Computed properties of Bi4TeSeS (P21/m)

Bi4TeSeS was derived from Bi4Se2S (R-3m; itself a constructed crystal) by replacing 50% of the Se by Te in an ordered pattern.

We optimised the atoms and lattice with plane-wave r2SCAN+D3(BJ) in VASP, keeping the symmetry.

Computing times, on virtual CPUs of a shared Intel Xeon server
Method | k-points | One run
r2SCAN+D3(BJ) (VASP) | 8×5×3 | not given
r2SCAN+D3(BJ) (GPAW) | 8×5×3 | 14 min on 8 CPUs
r2SCAN+rVV10 (VASP) | 8×5×3 | not given
SCAN+rVV10 (VASP) | 8×5×3 | not given
HSE06+D3(BJ) (VASP) | 5×3×2 | not given
One run is the wall time to compute the 14-atom cell from scratch, at fixed geometry with those k-points, plus any analysis of its bands, orbitals and charges, which differs between methods.

The formation energy's elemental references include the S8 molecule.

Formation energy (eV/atom): r2SCAN+D3(BJ) gives −0.278
Volume per atom (Å³): r2SCAN+D3(BJ) gives 31.44

It has no band gap in r2SCAN+D3(BJ). The tight-binding model GFN1-xTB disagrees on the volume per atom, giving 27.75 Å³.

Its r2SCAN+D3(BJ) energy of mixing from Bi4Se2S and Bi4Te2S in the R-3m structure is +3 meV/atom.

data_Bi4TeSeS
_symmetry_space_group_name_H-M 'P21/m'
_symmetry_Int_Tables_number 11
_cell_length_a 7.409
_cell_length_b 4.285
_cell_length_c 14.086
_cell_angle_alpha 90
_cell_angle_beta 100.2
_cell_angle_gamma 90
loop_
_atom_site_label
_atom_site_fract_x
_atom_site_fract_y
_atom_site_fract_z
S1 0.2571 0.25 0.0038
Te1 0.163 0.75 0.2478
Se1 0.6651 0.25 0.2336
Bi1 0.4011 0.25 0.4363
Bi2 0.1086 0.25 0.5599
Bi3 0.4659 0.75 0.1235
Bi4 0.9501 0.25 0.1223